Relaxed structures from a DFT study of interstitial In inside the layer in free-standing monolayer InSe

They can include metastable forms and reference structures, such as a clean host or a free molecule. Learned potentials proposed many of the starting structures, and made any amorphous part.

A slab (In129Se128, charge -1), relaxed in r2SCAN+rVV10:
257
Lattice="32.0571 0 0 -16.0285 27.7622 0 0 0 21" pbc="T T F"
Se 16.198 22.98 7.63
Se 13.978 26.816 7.635
Se 9.991 19.643 7.744
Se 3.983 2.306 7.803
Se 7.996 2.304 7.805
Se 12.007 2.308 7.805
Se 16.017 2.313 7.807
Se 20.031 2.318 7.816
Se -0.021 2.377 7.825
Se 24.04 2.351 7.842
Se 28.021 2.359 7.799
Se -2.013 5.803 7.842
Se 2.002 5.805 7.801
Se 5.998 5.775 7.809
Se 10.005 5.774 7.806
Se 14.012 5.777 7.804
Se 18.021 5.781 7.805
Se 22.029 5.796 7.806
Se 26.038 5.808 7.836
Se 8.008 9.244 7.809
Se 12.014 9.244 7.808
Se 16.02 9.246 7.806
Se -4.004 9.271 7.815
Se 0.003 9.27 7.808
Se 4.009 9.26 7.806
Se 20.032 9.252 7.801
Se 24.046 9.267 7.801
Se -6 12.73 7.81
Se -1.994 12.735 7.809
Se 2.012 12.734 7.806
Se 6.015 12.724 7.809
Se 10.014 12.71 7.81
Se 14.024 12.716 7.816
Se 18.037 12.708 7.805
Se 22.052 12.719 7.801
Se -7.997 16.187 7.813
Se -3.993 16.198 7.808
Se 0.013 16.202 7.806
Se 4.015 16.199 7.806
Se 8.021 16.188 7.821
Se 12.011 16.177 7.82
Se 16.058 16.171 7.84
Se 20.054 16.171 7.832
Se -10.003 19.645 7.838
Se 14.055 19.609 7.832
Se 18.06 19.613 7.795
Se -5.995 19.659 7.805
Se -1.99 19.668 7.804
Se 2.013 19.67 7.805
Se 6.02 19.67 7.83
Se -11.972 23.085 7.817
Se -7.996 23.125 7.798
Se -4 23.135 7.804
Se 0.003 23.14 7.807
Se 4.008 23.145 7.82
Se 7.989 23.126 7.751
Se 11.988 23.114 7.756
Se -14.052 26.591 7.779
Se -10.036 26.589 7.803
Se -6.025 26.6 7.807
Se -2.015 26.606 7.806
Se 1.992 26.611 7.808
Se 5.996 26.608 7.822
Se 9.987 26.662 7.832
In 14.184 24.376 8.696
In 32.021 0.02 9.035
In 18.038 24.251 9.03
In 16.018 -0.001 9.083
In 20.027 -0.001 9.09
In 24.013 0.026 9.107
In 1.995 3.492 9.087
In 5.985 3.454 9.079
In 9.998 3.459 9.08
In 14.011 3.464 9.08
In 18.024 3.467 9.083
In 22.028 3.488 9.097
In 26.063 3.487 9.12
In 30 3.473 9.113
In 4.001 6.946 9.084
In 8.001 6.929 9.083
In 12.008 6.931 9.081
In 16.017 6.933 9.08
In 20.025 6.942 9.08
In -4.015 6.962 9.106
In 0.003 6.954 9.088
In 24.028 6.958 9.086
In -6.011 10.418 9.087
In -1.998 10.422 9.088
In 2.008 10.42 9.081
In 6.011 10.413 9.084
In 10.01 10.401 9.086
In 14.017 10.404 9.084
In 18.027 10.4 9.08
In 22.038 10.409 9.075
In -8.008 13.876 9.086
In -3.998 13.886 9.086
In 0.011 13.89 9.083
In 4.016 13.889 9.083
In 8.02 13.88 9.089
In 12.015 13.871 9.091
In 16.037 13.86 9.096
In 20.043 13.857 9.085
In -10.002 17.333 9.102
In 14.029 17.309 9.102
In -5.998 17.351 9.086
In -1.99 17.357 9.082
In 2.017 17.359 9.082
In 6.021 17.355 9.088
In 10.021 17.384 9.085
In 18.056 17.352 9.114
In -7.999 20.818 9.084
In -3.996 20.821 9.079
In 0.012 20.826 9.081
In 4.017 20.83 9.087
In 8.056 20.845 9.07
In 12.034 20.807 9.054
In 20.015 20.774 9.108
In -10.003 24.274 9.084
In -6.008 24.285 9.081
In -2.001 24.292 9.081
In 2.006 24.298 9.087
In 6.043 24.281 9.086
In 10.019 24.315 9.057
In -12.059 27.741 9.068
In -8.041 27.749 9.078
In -4.023 27.757 9.081
In 28.013 0.011 9.171
In 16.024 20.778 9.165
In 14.284 22.684 11.039
In 12.768 25.325 11.045
In 11.978 20.718 11.829
In 17.971 24.22 11.818
In 9.915 24.311 11.832
In 15.931 27.753 11.822
In 16.013 -0.001 11.868
In 20.02 0.001 11.874
In 24 0.042 11.886
In 5.978 3.447 11.864
In -2.038 3.527 11.911
In 1.982 3.48 11.868
In 9.994 3.457 11.864
In 14.007 3.463 11.865
In 18.019 3.468 11.867
In 22.02 3.495 11.879
In 26.021 3.569 11.913
In 3.999 6.941 11.868
In 7.998 6.925 11.867
In 12.006 6.929 11.866
In 16.013 6.932 11.864
In 20.019 6.943 11.864
In -4.014 6.98 11.89
In 0.015 6.974 11.87
In 24.011 6.984 11.867
In -6.011 10.424 11.872
In -1.994 10.43 11.872
In 2.014 10.427 11.866
In 6.01 10.41 11.868
In 10.008 10.398 11.87
In 14.015 10.4 11.869
In 18.025 10.396 11.864
In 22.035 10.409 11.858
In 20.057 13.832 11.866
In -8.003 13.875 11.871
In -3.994 13.889 11.869
In 0.013 13.893 11.867
In 4.018 13.891 11.868
In 8.018 13.875 11.872
In 12.013 13.865 11.875
In 16.04 13.85 11.878
In -9.987 17.327 11.886
In 14.038 17.29 11.88
In 18.105 17.281 11.906
In -5.99 17.351 11.871
In -1.987 17.358 11.866
In 2.018 17.36 11.867
In 6.02 17.354 11.87
In 10.016 17.365 11.879
In -11.989 20.769 11.905
In -7.977 20.82 11.867
In -3.988 20.823 11.863
In 0.015 20.827 11.865
In 4.015 20.829 11.868
In 8.045 20.841 11.873
In -10.023 24.271 11.865
In -6.016 24.286 11.866
In -2.005 24.293 11.866
In 2 24.299 11.87
In 6.025 24.285 11.879
In -12.089 27.726 11.853
In -8.052 27.747 11.862
In -4.029 27.756 11.865
In 27.946 0.389 11.982
In 16.31 20.549 11.976
Se 12.105 23.181 12.896
Se -0.019 2.322 13.115
Se 3.976 2.287 13.131
Se 7.992 2.301 13.137
Se 12.003 2.308 13.14
Se 16.011 2.314 13.142
Se 20.018 2.32 13.148
Se 5.996 5.766 13.138
Se 10.004 5.771 13.141
Se 14.01 5.775 13.141
Se 18.017 5.783 13.141
Se 8.005 9.238 13.144
Se 12.012 9.239 13.144
Se 16.02 9.241 13.141
Se 0.014 9.286 13.15
Se 4.008 9.257 13.144
Se 20.032 9.253 13.139
Se -5.995 12.734 13.148
Se -1.989 12.742 13.147
Se 2.015 12.738 13.144
Se 6.011 12.72 13.146
Se 14.022 12.706 13.149
Se -3.985 16.2 13.146
Se 0.014 16.204 13.144
Se 4.014 16.199 13.148
Se 8.013 16.182 13.146
Se 14.058 19.598 13.109
Se -5.977 19.662 13.147
Se -1.987 19.67 13.142
Se 2.011 19.669 13.147
Se 6.02 19.67 13.13
Se 16.063 22.973 13.073
Se -12.028 23.117 13.112
Se -8.007 23.13 13.148
Se -4.005 23.135 13.141
Se -0.004 23.138 13.143
Se 3.997 23.142 13.144
Se -14.11 26.56 13.076
Se -10.058 26.593 13.129
Se -6.034 26.602 13.136
Se -2.022 26.606 13.141
Se 1.982 26.611 13.149
Se 9.978 26.667 13.121
Se 13.898 26.728 13.079
Se 24.019 2.363 13.163
Se 2.002 5.796 13.152
Se 22.019 5.81 13.152
Se -1.989 5.859 13.16
Se 26.008 5.887 13.173
Se -4.002 9.296 13.157
Se 24.035 9.286 13.152
Se 10.011 12.702 13.152
Se 18.045 12.695 13.153
Se 22.062 12.703 13.151
Se 20.105 16.112 13.169
Se -7.976 16.18 13.156
Se 12.007 16.167 13.152
Se 16.06 16.151 13.157
Se -9.947 19.643 13.154
Se 9.983 19.64 13.218
Se 7.98 23.121 13.216
Se 5.979 26.607 13.154
Se 28.002 2.616 13.37
Se 18.265 19.477 13.357
